Relaxed structures: P63/mmc MoSe2(0001) on P-3m1 MgAl2C2(0001)

7 cells of MoSe2(0001) on 7 of MgAl2C2(0001), with [5-1-40] along [5-4-10]; the film is strained by +1.7% and +1.7% in the plane and −0.6% along its normal. The learned potential PET-MAD placed the film on the substrate, for up to three pairs of terminations. DFT then relaxed up to 6 Å on each side of the interface, with the rest of the substrate held and the rest of the film rigid, and the same atoms of each slab alone.

The interface (56 Al, 56 C, 28 Mg, 28 Mo and 56 Se atoms), relaxed in r2SCAN+rVV10:
224
Lattice="-1.6831 8.7457 0 -6.7324 -5.8304 0 0 0 60.48" pbc="T T F"
Al -6.733 -1.94 6.772
Al -3.367 -1.94 6.772
Al -5.05 0.975 6.772
Al -1.684 0.975 6.772
Al -6.733 3.891 6.772
Al -3.367 3.891 6.772
Al -1.684 6.806 6.772
C -6.733 -3.885 7.203
C -5.05 -0.969 7.203
C -1.683 -0.969 7.203
C -6.733 1.946 7.203
C -3.367 1.946 7.203
C -5.05 4.861 7.203
C -1.683 4.861 7.203
Mg -6.732 -5.827 8.789
Mg -5.048 -2.911 8.789
Mg -6.732 0.004 8.789
Mg -3.365 0.004 8.789
Mg -5.048 2.919 8.789
Mg -1.682 2.919 8.789
Mg -3.365 5.834 8.789
C -6.732 -1.942 10.345
C -3.366 -1.942 10.345
C -5.049 0.973 10.345
C -1.682 0.973 10.345
C -6.732 3.888 10.345
C -3.365 3.888 10.345
C -1.682 6.803 10.345
Al -6.733 -3.886 10.806
Al -5.05 -0.971 10.806
Al -1.684 -0.971 10.806
Al -6.733 1.945 10.806
Al -3.367 1.945 10.806
Al -5.05 4.86 10.806
Al -1.684 4.86 10.806
Al -6.732 -1.943 12.538
Al -3.366 -1.944 12.538
Al -5.049 0.972 12.538
Al -1.683 0.972 12.538
Al -6.732 3.887 12.538
Al -3.366 3.887 12.538
Al -1.683 6.802 12.538
C -6.732 -3.887 13.002
C -5.049 -0.972 13.002
C -1.683 -0.972 13.002
C -6.732 1.944 13.002
C -3.366 1.944 13.002
C -5.049 4.859 13.002
C -1.683 4.859 13.002
Mg -5.049 -2.915 14.556
Mg -6.732 0 14.556
Mg -3.366 0 14.556
Mg 0 0 14.556
Mg -5.049 2.915 14.556
Mg -1.683 2.915 14.556
Mg -3.366 5.831 14.556
C -6.732 -1.943 16.109
C -3.366 -1.944 16.109
C -5.049 0.972 16.109
C -1.683 0.972 16.109
C -6.732 3.887 16.109
C -3.366 3.887 16.109
C -1.683 6.802 16.109
Al -6.732 -3.887 16.574
Al -5.049 -0.972 16.574
Al -1.683 -0.972 16.574
Al -6.732 1.944 16.574
Al -3.366 1.944 16.574
Al -5.049 4.859 16.574
Al -1.683 4.859 16.574
Al -6.732 -1.943 18.298
Al -3.366 -1.944 18.298
Al -5.049 0.972 18.298
Al -1.683 0.972 18.298
Al -6.732 3.887 18.298
Al -3.366 3.887 18.298
Al -1.683 6.802 18.298
C -6.732 -3.887 18.763
C -5.049 -0.972 18.763
C -1.683 -0.972 18.763
C -6.732 1.944 18.763
C -3.366 1.944 18.763
C -5.049 4.859 18.763
C -1.683 4.859 18.763
Mg -5.049 -2.915 20.316
Mg -6.732 0 20.316
Mg -3.366 0 20.316
Mg 0 0 20.316
Mg -5.049 2.915 20.316
Mg -1.683 2.915 20.316
Mg -3.366 5.831 20.316
C -6.732 -1.943 21.87
C -3.366 -1.944 21.87
C -5.049 0.972 21.87
C -1.683 0.972 21.87
C -6.732 3.887 21.87
C -3.366 3.887 21.87
C -1.683 6.802 21.87
Al -6.732 -3.887 22.334
Al -5.049 -0.972 22.334
Al -1.683 -0.972 22.334
Al -6.732 1.944 22.334
Al -3.366 1.944 22.334
Al -5.049 4.859 22.334
Al -1.683 4.859 22.334
Al -6.734 -1.938 24.067
Al -3.371 -1.946 24.067
Al -5.045 0.97 24.067
Al -1.681 0.97 24.064
Al -6.734 3.886 24.065
Al -3.366 3.887 24.069
Al -1.683 6.806 24.065
C -6.734 -3.885 24.521
C -5.05 -0.972 24.52
C -1.685 -0.973 24.521
C -6.73 1.944 24.521
C -3.363 1.943 24.52
C -5.051 4.857 24.519
C -1.684 4.862 24.52
Mg -6.732 -5.826 26.112
Mg -5.078 -2.931 26.091
Mg -6.732 0.029 26.09
Mg -3.34 -0.014 26.092
Mg -5.055 2.912 26.085
Mg -1.673 2.905 26.087
Mg -3.366 5.844 26.083
C -6.731 -1.954 27.64
C -3.356 -1.934 27.639
C -5.058 0.975 27.639
C -3.368 3.885 27.628
C -1.666 6.804 27.649
C -1.686 0.959 27.653
C -6.742 3.901 27.65
Al -6.747 -3.887 28.137
Al -5.05 -0.971 28.067
Al -1.67 -0.982 28.129
Al -3.37 1.932 28.079
Al -6.723 1.958 28.125
Al -5.055 4.869 28.073
Al -1.674 4.859 28.07
Se -4.243 -2.74 31.013
Se -6.894 -0.618 31.01
Se -3.736 0.626 31.009
Se -0.604 1.876 31.011
Se -6.405 2.669 31.013
Se -3.271 3.952 31.042
Se -2.824 7.298 31.014
Mo -4.958 -0.909 32.647
Mo -5.432 -4.255 32.662
Mo -1.829 0.353 32.661
Mo -7.616 1.169 32.66
Mo -4.474 2.412 32.661
Mo -1.338 3.679 32.662
Mo -4.008 5.758 32.663
Se -4.244 -2.713 34.293
Se -6.876 -0.628 34.293
Se -3.756 0.612 34.293
Se -0.621 1.872 34.295
Se -6.4 2.685 34.295
Se -3.273 3.949 34.297
Se -2.806 7.286 34.295
Se -5.44 -4.246 37.504
Se -4.959 -0.915 37.504
Se -1.833 0.335 37.504
Se -7.604 1.168 37.504
Se -4.478 2.417 37.504
Se -1.353 3.667 37.504
Se -3.998 5.749 37.504
Mo -4.239 -2.719 39.146
Mo -6.883 -0.637 39.146
Mo -3.758 0.613 39.146
Mo -0.632 1.862 39.146
Mo -6.403 2.695 39.146
Mo -3.277 3.944 39.146
Mo -2.796 7.276 39.146
Se -5.441 -4.246 40.788
Se -4.96 -0.915 40.788
Se -1.834 0.335 40.788
Se -7.604 1.168 40.788
Se -4.479 2.417 40.788
Se -1.353 3.667 40.788
Se -3.998 5.749 40.788
Se -4.226 -2.715 44.025
Se -6.871 -0.633 44.025
Se -3.745 0.617 44.025
Se -0.619 1.866 44.025
Se -6.39 2.699 44.025
Se -3.264 3.948 44.025
Se -2.783 7.28 44.025
Mo -5.428 -4.242 45.666
Mo -4.947 -0.91 45.666
Mo -1.821 0.339 45.666
Mo -7.592 1.172 45.666
Mo -4.466 2.421 45.666
Mo -1.34 3.671 45.666
Mo -3.985 5.753 45.666
Se -4.225 -2.716 47.309
Se -6.87 -0.634 47.309
Se -3.744 0.615 47.309
Se -0.619 1.865 47.309
Se -6.389 2.698 47.309
Se -3.264 3.947 47.309
Se -2.783 7.279 47.309
Se -5.427 -4.244 50.568
Se -4.946 -0.912 50.568
Se -1.821 0.337 50.568
Se -7.591 1.17 50.568
Se -4.465 2.419 50.568
Se -1.34 3.669 50.568
Se -3.985 5.751 50.568
Mo -4.225 -2.716 52.199
Mo -6.87 -0.634 52.199
Mo -3.744 0.616 52.199
Mo -0.618 1.865 52.199
Mo -6.389 2.698 52.199
Mo -3.263 3.947 52.199
Mo -2.782 7.279 52.199
Se -5.425 -4.243 53.836
Se -4.944 -0.911 53.836
Se -1.819 0.338 53.836
Se -7.589 1.171 53.836
Se -4.463 2.421 53.836
Se -1.338 3.67 53.836
Se -3.983 5.752 53.836

The strained slab of P63/mmc MoSe2(0001) alone (28 Mo and 56 Se atoms), relaxed in r2SCAN+rVV10:
84
Lattice="-1.6831 8.7457 0 -6.7324 -5.8304 0 0 0 36" pbc="T T F"
Se -4.225 -2.716 6.582
Se -6.87 -0.634 6.582
Se -3.744 0.615 6.582
Se -0.619 1.865 6.582
Se -6.389 2.698 6.582
Se -3.263 3.947 6.582
Se -2.782 7.279 6.582
Mo -5.427 -4.242 8.218
Mo -4.946 -0.911 8.218
Mo -1.82 0.339 8.218
Mo -7.591 1.172 8.218
Mo -4.465 2.421 8.218
Mo -1.339 3.67 8.218
Mo -3.984 5.753 8.218
Se -4.225 -2.717 9.857
Se -6.87 -0.634 9.857
Se -3.744 0.615 9.857
Se -0.618 1.865 9.857
Se -6.389 2.698 9.857
Se -3.263 3.947 9.857
Se -2.782 7.279 9.857
Se -5.422 -4.25 13.096
Se -4.941 -0.918 13.096
Se -1.815 0.331 13.096
Se -7.586 1.164 13.096
Se -4.46 2.414 13.096
Se -1.334 3.663 13.096
Se -3.979 5.745 13.096
Mo -4.22 -2.723 14.738
Mo -6.865 -0.64 14.738
Mo -3.74 0.609 14.738
Mo -0.614 1.858 14.738
Mo -6.384 2.691 14.738
Mo -3.259 3.941 14.738
Mo -2.778 7.272 14.738
Se -5.422 -4.25 16.38
Se -4.941 -0.918 16.38
Se -1.816 0.331 16.38
Se -7.586 1.164 16.38
Se -4.461 2.414 16.38
Se -1.335 3.663 16.38
Se -3.98 5.745 16.38
Se -4.208 -2.718 19.618
Se -6.853 -0.636 19.618
Se -3.727 0.613 19.618
Se -0.601 1.863 19.618
Se -6.372 2.696 19.618
Se -3.246 3.945 19.618
Se -2.765 7.277 19.618
Mo -5.409 -4.246 21.259
Mo -4.928 -0.914 21.259
Mo -1.803 0.335 21.259
Mo -7.573 1.168 21.259
Mo -4.448 2.418 21.259
Mo -1.322 3.667 21.259
Mo -3.967 5.749 21.259
Se -4.207 -2.72 22.901
Se -6.852 -0.637 22.901
Se -3.726 0.612 22.901
Se -0.6 1.861 22.901
Se -6.371 2.694 22.901
Se -3.245 3.944 22.901
Se -2.764 7.275 22.901
Se -5.409 -4.248 26.161
Se -4.928 -0.916 26.161
Se -1.802 0.334 26.161
Se -7.573 1.166 26.161
Se -4.447 2.416 26.161
Se -1.321 3.665 26.161
Se -3.966 5.748 26.161
Mo -4.206 -2.719 27.792
Mo -6.851 -0.637 27.792
Mo -3.726 0.612 27.792
Mo -0.6 1.862 27.792
Mo -6.37 2.695 27.792
Mo -3.245 3.944 27.792
Mo -2.764 7.276 27.792
Se -5.407 -4.246 29.428
Se -4.926 -0.915 29.428
Se -1.8 0.335 29.428
Se -7.571 1.168 29.428
Se -4.445 2.417 29.428
Se -1.32 3.667 29.428
Se -3.964 5.749 29.428
